Relaxed crystal structures

Hf5N2 (C2/c), relaxed in LDA:
{"group": "C2/c", "cell": {"a": 13.978, "b": 5.405, "c": 6.004, "beta": 104.49}, "sites": [["Hf", "4e", 0, 0.0862, 0.25], ["Hf", "8f", 0.1016, 0.426, 0.9632], ["Hf", "8f", 0.2029, 0.075, 0.6401], ["N", "8f", 0.1504, 0.2471, 0.302]]}

Hf35Ir (P-6m2), no spin, relaxed in r2SCAN:
{"group": "P-6m2", "cell": {"a": 9.551, "c": 10.033}, "sites": [["Ir", "1a", 0, 0, 0], ["Hf", "1c", "1/3", "2/3", 0], ["Hf", "1e", "2/3", "1/3", 0], ["Hf", "6l", 0.3341, 0.007, 0], ["Hf", "1b", 0, 0, 0.5], ["Hf", "1d", "1/3", "2/3", 0.5], ["Hf", "1f", "2/3", "1/3", 0.5], ["Hf", "6m", 0.3318, -0.0023, 0.5], ["Hf", "6n", 0.1076, 0.8924, 0.2439], ["Hf", "6n", 0.4442, 0.5558, 0.2477], ["Hf", "6n", 0.777, 0.223, 0.252]]}
